Relaxed structures from a DFT study of Ti on C's site in SiC (P63mc); 4H polytype, hexagonal (h) C site, Ti relaxed off the site, like an interstitial beside a vacancy

They can include metastable forms, forms that only their symmetry keeps from distorting, and reference structures, such as a clean host or a free molecule. Many lattices were held, and may come from another functional.

A supercell with the defect (35 C, 36 Si and 1 Ti atoms, charge +2), relaxed in r2SCAN:
72
Lattice="9.228 0 0 4.614 7.9917 0 0 0 10.0714" pbc="T T T"
Si 12.295 5.334 0.014
C 7.527 2.758 1.767
C 3.055 0.012 1.902
C 6.136 0.006 1.888
C 9.208 0.03 1.904
C 4.618 2.695 1.857
C 10.73 2.666 1.904
C 6.127 5.308 1.857
C 9.215 5.338 1.888
C 12.288 5.337 1.9
Si 8.988 1.914 2.25
Si 3.138 1.82 2.431
Si 6.144 7.028 2.432
Si 6.112 1.774 2.503
Si 4.593 4.452 2.519
Si 7.671 4.476 2.503
Si 10.748 4.463 2.539
Si 9.222 7.107 2.527
Si 12.275 7.108 2.539
Ti 1.211 1.078 3.714
C 3.103 1.781 4.418
C 6.193 1.761 4.387
C 4.623 4.435 4.406
C 7.724 4.411 4.388
C 10.782 4.497 4.425
C 6.159 7.077 4.416
C 9.234 7.1 4.414
C 12.263 7.063 4.426
Si 7.803 2.599 4.958
Si 4.657 2.67 5.041
Si 6.167 5.288 5.041
Si 9.231 5.332 5.047
Si 10.763 7.987 5.047
Si 3.09 5.321 5.06
Si 7.753 7.955 5.097
Si 10.856 2.831 5.186
Si 13.743 7.83 5.186
C 7.747 2.63 6.873
C 4.627 2.652 6.914
C 3.09 5.32 6.939
C 6.169 5.322 6.914
C 9.235 5.327 6.926
C 7.697 7.988 6.947
C 10.77 7.987 6.926
C 1.57 2.681 7.005
C 4.615 7.955 7.006
Si 6.177 3.537 7.493
Si 1.545 0.884 7.57
Si 4.628 0.885 7.564
Si 7.688 0.876 7.564
Si 3.111 3.561 7.59
Si 9.237 3.559 7.564
Si 4.624 6.181 7.591
Si 7.7 6.205 7.564
Si 10.773 6.212 7.562
C 7.679 0.894 9.449
C 6.132 3.564 9.373
C 9.217 3.558 9.449
C 1.534 0.89 9.457
C 4.61 0.891 9.454
C 3.077 3.56 9.471
C 4.608 6.211 9.472
C 7.685 6.218 9.454
C 10.764 6.217 9.452
Si 4.618 2.673 10.036
Si 7.643 2.691 9.979
Si 6.146 5.32 10.036
Si 3.07 0.003 10.058
Si 9.223 0.005 10.053
Si 10.76 2.666 10.053
Si 9.227 5.336 10.069
Si 10.759 7.989 10.069

A supercell with the defect (127 C, 128 Si and 1 Ti atoms, charge +2), relaxed in r2SCAN:
256
Lattice="12.304 0 0 6.152 10.6556 0 0 0 20.1428" pbc="T T T"
C 10.598 2.76 1.761
C 3.055 0.011 1.903
C 6.137 0.007 1.886
C 9.213 0.005 1.879
C 12.285 0.025 1.9
C 4.633 2.694 1.865
C 7.656 2.675 1.872
C 13.809 2.665 1.902
C 6.141 5.333 1.88
C 9.202 5.349 1.873
C 12.291 5.337 1.879
C 15.368 5.331 1.887
C 7.673 7.959 1.865
C 10.752 8 1.886
C 13.833 7.996 1.887
C 16.909 7.999 1.886
Si 12.061 1.914 2.247
Si 3.147 1.821 2.436
Si 7.686 9.684 2.439
Si 6.151 1.779 2.516
Si 9.17 1.778 2.491
Si 7.678 4.447 2.512
Si 4.611 4.464 2.518
Si 10.736 4.49 2.494
Si 13.829 4.47 2.531
Si 6.131 7.095 2.517
Si 9.226 7.103 2.518
Si 12.297 7.116 2.517
Si 15.37 7.11 2.52
Si 10.768 9.767 2.525
Si 13.829 9.769 2.517
Si 16.886 9.765 2.53
Ti 1.205 1.085 3.721
C 3.098 1.783 4.424
C 6.168 1.778 4.41
C 9.274 1.759 4.382
C 4.624 4.446 4.412
C 7.707 4.434 4.405
C 10.804 4.414 4.384
C 13.87 4.52 4.422
C 6.156 7.098 4.411
C 9.235 7.093 4.411
C 12.303 7.113 4.411
C 15.38 7.107 4.413
C 7.692 9.749 4.425
C 16.866 9.708 4.421
C 10.78 9.761 4.415
C 13.836 9.768 4.41
Si 6.165 0.003 5.047
Si 10.869 2.606 4.965
Si 7.724 2.663 5.036
Si 6.172 5.319 5.043
Si 9.248 5.304 5.034
Si 12.306 5.349 5.044
Si 10.771 7.98 5.047
Si 13.843 7.993 5.044
Si 15.365 10.644 5.043
Si 4.648 2.684 5.058
Si 3.105 5.36 5.055
Si 4.604 7.954 5.055
Si 7.691 7.958 5.056
Si 9.295 10.616 5.103
Si 13.935 2.851 5.19
Si 18.342 10.491 5.185
C 10.828 2.629 6.879
C 4.633 2.661 6.935
C 7.717 2.652 6.915
C 3.094 5.327 6.936
C 6.168 5.319 6.925
C 9.252 5.312 6.915
C 12.316 5.325 6.926
C 4.624 7.978 6.936
C 7.703 7.979 6.933
C 10.774 7.987 6.927
C 13.85 7.988 6.926
C 15.389 10.649 6.925
C 12.312 10.652 6.927
C 1.575 2.684 7.008
C 6.155 10.615 7.006
C 9.24 10.649 6.951
Si 9.262 3.533 7.533
Si 1.549 0.881 7.585
Si 4.635 0.887 7.579
Si 7.701 0.88 7.563
Si 10.767 0.876 7.581
Si 6.179 3.545 7.563
Si 3.117 3.566 7.606
Si 12.315 3.557 7.582
Si 4.63 6.206 7.574
Si 7.709 6.195 7.562
Si 10.778 6.21 7.563
Si 13.853 6.214 7.567
Si 6.16 8.837 7.604
Si 9.239 8.861 7.579
Si 12.313 8.874 7.565
Si 15.387 8.87 7.567
C 7.696 0.88 9.449
C 6.166 3.544 9.449
C 9.247 3.538 9.43
C 7.702 6.204 9.449
C 10.774 6.211 9.449
C 1.544 0.882 9.462
C 4.62 0.884 9.459
C 10.77 0.882 9.46
C 12.309 3.548 9.46
C 3.095 3.552 9.477
C 4.624 6.208 9.458
C 13.85 6.21 9.454
C 6.159 8.86 9.476
C 9.232 8.872 9.459
C 12.309 8.874 9.451
C 15.387 8.872 9.454
Si 1.548 2.663 10.086
Si 4.63 2.661 10.089
Si 7.705 2.657 10.071
Si 10.774 2.658 10.084
Si 3.085 5.329 10.091
Si 6.163 5.321 10.08
Si 9.24 5.317 10.071
Si 12.311 5.327 10.083
Si 4.617 7.982 10.09
Si 7.7 7.978 10.089
Si 10.774 7.986 10.081
Si 13.848 7.987 10.08
Si 6.157 10.646 10.086
Si 9.236 10.65 10.086
Si 12.312 10.65 10.081
Si 15.384 10.648 10.082
C 1.542 2.663 11.966
C 4.621 2.662 11.967
C 7.697 2.662 11.955
C 10.77 2.662 11.963
C 3.079 5.329 11.97
C 6.156 5.325 11.961
C 9.233 5.323 11.955
C 12.308 5.327 11.963
C 4.615 7.988 11.969
C 7.695 7.987 11.967
C 10.77 7.99 11.962
C 13.845 7.99 11.963
C 6.155 10.653 11.965
C 9.231 10.653 11.965
C 12.308 10.653 11.962
C 15.382 10.652 11.963
Si 3.081 1.776 12.594
Si 6.158 1.774 12.59
Si 9.232 1.774 12.59
Si 12.308 1.775 12.593
Si 4.618 4.44 12.594
Si 7.695 4.438 12.587
Si 10.77 4.439 12.59
Si 13.845 4.441 12.595
Si 6.155 7.102 12.594
Si 9.233 7.101 12.59
Si 12.307 7.104 12.593
Si 15.381 7.104 12.599
Si 7.694 9.765 12.594
Si 10.77 9.766 12.593
Si 13.844 9.766 12.593
Si 16.92 9.766 12.595
C 3.075 1.779 14.485
C 6.15 1.778 14.481
C 9.227 1.778 14.481
C 12.303 1.779 14.484
C 4.613 4.443 14.485
C 7.689 4.443 14.479
C 10.766 4.444 14.481
C 13.841 4.444 14.486
C 6.151 7.107 14.485
C 9.228 7.109 14.481
C 12.303 7.108 14.485
C 15.378 7.108 14.489
C 7.689 9.771 14.485
C 10.765 9.771 14.485
C 13.84 9.77 14.485
C 16.917 9.771 14.486
Si 3.074 0.003 15.102
Si 6.149 0.003 15.103
Si 9.224 0.002 15.101
Si 12.301 0.003 15.1
Si 4.611 2.666 15.101
Si 7.685 2.665 15.094
Si 10.762 2.668 15.098
Si 13.84 2.667 15.1
Si 6.15 5.331 15.1
Si 9.225 5.334 15.094
Si 12.301 5.332 15.101
Si 15.378 5.331 15.104
Si 7.688 7.995 15.101
Si 10.764 7.995 15.103
Si 13.839 7.995 15.106
Si 16.915 7.994 15.104
C 3.068 0.005 16.995
C 6.143 0.004 16.994
C 9.218 0.003 16.991
C 12.296 0.005 16.992
C 4.603 2.668 16.994
C 7.675 2.666 16.979
C 10.753 2.671 16.989
C 13.833 2.669 16.992
C 6.143 5.333 16.989
C 9.219 5.34 16.979
C 12.296 5.335 16.991
C 15.372 5.333 16.995
C 7.682 7.999 16.994
C 10.758 7.998 16.994
C 13.834 7.997 16.995
C 16.91 7.996 16.995
Si 1.528 0.893 17.609
Si 4.605 0.891 17.615
Si 7.679 0.892 17.613
Si 10.753 0.89 17.604
Si 3.065 3.558 17.613
Si 6.141 3.558 17.607
Si 9.202 3.566 17.586
Si 12.294 3.561 17.604
Si 4.604 6.22 17.617
Si 7.678 6.22 17.607
Si 10.755 6.221 17.613
Si 13.833 6.222 17.617
Si 6.14 8.885 17.613
Si 9.22 8.884 17.615
Si 12.295 8.884 17.619
Si 15.37 8.883 17.617
C 1.523 0.893 19.516
C 4.599 0.893 19.52
C 7.674 0.894 19.513
C 10.747 0.897 19.507
C 3.058 3.558 19.519
C 6.134 3.561 19.503
C 9.178 3.578 19.468
C 12.284 3.56 19.507
C 4.599 6.221 19.517
C 7.671 6.221 19.504
C 10.75 6.222 19.513
C 13.829 6.221 19.516
C 6.135 8.887 19.519
C 9.213 8.885 19.52
C 12.291 8.884 19.519
C 15.366 8.883 19.516
Si 10.703 2.698 20.037
Si 3.062 0.006 20.119
Si 6.141 0.003 20.134
Si 9.21 0.002 20.127
Si 12.29 0.009 20.111
Si 4.607 2.677 20.109
Si 7.665 2.672 20.118
Si 13.825 2.669 20.111
Si 6.137 5.335 20.128
Si 9.207 5.342 20.119
Si 12.292 5.34 20.127
Si 15.366 5.337 20.135
Si 7.674 7.988 20.109
Si 10.756 7.997 20.134
Si 13.83 7.997 20.136
Si 16.901 7.996 20.135

A supercell with the defect (35 C, 36 Si and 1 Ti atoms, charge +2), relaxed in HSE06 with r2SCAN's correction to the forces for the k-mesh:
72
Lattice="9.2062 0 0 4.6031 7.9728 0 0 0 10.0483" pbc="T T T"
Si 12.259 5.321 0.015
C 7.502 2.755 1.762
C 3.042 0.015 1.902
C 6.118 0.007 1.884
C 9.184 0.035 1.904
C 4.605 2.692 1.851
C 10.699 2.658 1.905
C 6.108 5.296 1.852
C 9.189 5.327 1.884
C 12.255 5.326 1.897
Si 8.963 1.915 2.247
Si 3.132 1.823 2.427
Si 6.127 7.013 2.427
Si 6.096 1.773 2.497
Si 4.581 4.446 2.513
Si 7.652 4.47 2.498
Si 10.721 4.455 2.535
Si 9.198 7.095 2.522
Si 12.245 7.096 2.535
Ti 1.212 1.083 3.699
C 3.096 1.785 4.405
C 6.184 1.764 4.377
C 4.616 4.432 4.396
C 7.71 4.406 4.378
C 10.759 4.492 4.416
C 6.146 7.07 4.404
C 9.215 7.092 4.404
C 12.238 7.055 4.417
Si 7.787 2.597 4.943
Si 6.135 0 5.036
Si 4.645 2.668 5.029
Si 3.083 5.313 5.049
Si 6.153 5.282 5.029
Si 9.21 5.325 5.036
Si 7.733 7.942 5.084
Si 10.831 2.825 5.172
Si 13.715 7.817 5.173
C 4.614 2.647 6.897
C 7.73 2.624 6.853
C 3.08 5.309 6.924
C 6.153 5.312 6.898
C 9.211 5.316 6.912
C 7.676 7.971 6.931
C 10.742 7.97 6.911
C 1.564 2.675 6.989
C 4.603 7.938 6.99
Si 4.612 0.882 7.547
Si 7.666 0.873 7.547
Si 6.159 3.528 7.473
Si 9.211 3.55 7.547
Si 7.677 6.19 7.547
Si 10.744 6.196 7.545
Si 1.537 0.881 7.554
Si 3.099 3.552 7.574
Si 4.609 6.166 7.574
C 6.107 3.552 9.348
C 1.521 0.885 9.438
C 4.589 0.885 9.433
C 7.652 0.889 9.429
C 9.186 3.546 9.429
C 7.658 6.201 9.433
C 10.729 6.199 9.43
C 3.06 3.549 9.451
C 4.587 6.194 9.451
Si 3.056 0.003 10.038
Si 9.195 0.005 10.033
Si 4.601 2.667 10.012
Si 7.618 2.685 9.954
Si 10.728 2.659 10.033
Si 6.125 5.307 10.012
Si 9.199 5.323 10.046
Si 10.727 7.97 10.046

A supercell with the defect (35 C, 36 Si and 1 Ti atoms, charge +2), relaxed in PBEsol with r2SCAN's correction to the forces for the k-mesh:
72
Lattice="9.2371 0 0 4.6185 7.9995 0 0 0 10.0796" pbc="T T T"
Si 12.299 5.339 0.015
C 7.523 2.767 1.767
C 3.051 0.016 1.91
C 6.138 0.008 1.89
C 9.216 0.037 1.914
C 4.624 2.704 1.855
C 10.735 2.664 1.915
C 6.128 5.31 1.856
C 9.22 5.346 1.89
C 12.294 5.344 1.903
Si 8.99 1.923 2.264
Si 3.145 1.831 2.429
Si 6.146 7.033 2.429
Si 6.116 1.779 2.508
Si 4.594 4.462 2.522
Si 7.679 4.485 2.509
Si 10.756 4.47 2.546
Si 9.23 7.118 2.532
Si 12.286 7.12 2.545
Ti 1.241 1.072 3.694
C 3.105 1.794 4.416
C 6.207 1.772 4.393
C 4.63 4.448 4.409
C 7.736 4.42 4.394
C 10.794 4.51 4.43
C 6.162 7.096 4.416
C 9.244 7.116 4.418
C 12.277 7.08 4.43
Si 7.829 2.597 4.953
Si 4.662 2.678 5.044
Si 6.173 5.3 5.045
Si 6.155 0.002 5.053
Si 3.094 5.332 5.067
Si 9.239 5.343 5.053
Si 7.757 7.972 5.1
Si 10.857 2.83 5.185
Si 13.759 7.857 5.186
C 7.757 2.632 6.873
C 4.629 2.655 6.918
C 3.091 5.327 6.947
C 6.174 5.33 6.92
C 9.241 5.334 6.935
C 10.778 7.996 6.934
C 1.569 2.684 7.012
C 4.619 7.965 7.014
C 7.7 7.998 6.954
Si 6.182 3.538 7.491
Si 1.54 0.885 7.578
Si 4.627 0.885 7.571
Si 7.691 0.876 7.571
Si 3.109 3.563 7.596
Si 9.242 3.562 7.572
Si 4.624 6.187 7.597
Si 7.703 6.211 7.571
Si 10.78 6.217 7.569
C 6.128 3.564 9.374
C 1.525 0.888 9.468
C 4.603 0.888 9.464
C 7.677 0.891 9.46
C 3.069 3.561 9.481
C 9.218 3.558 9.46
C 4.601 6.215 9.482
C 7.683 6.222 9.464
C 10.764 6.22 9.46
Si 4.617 2.676 10.04
Si 7.645 2.693 9.985
Si 6.145 5.323 10.041
Si 3.065 0.004 10.069
Si 9.225 0.005 10.067
Si 10.763 2.667 10.067
Si 9.229 5.341 10.078
Si 10.762 7.996 10.078
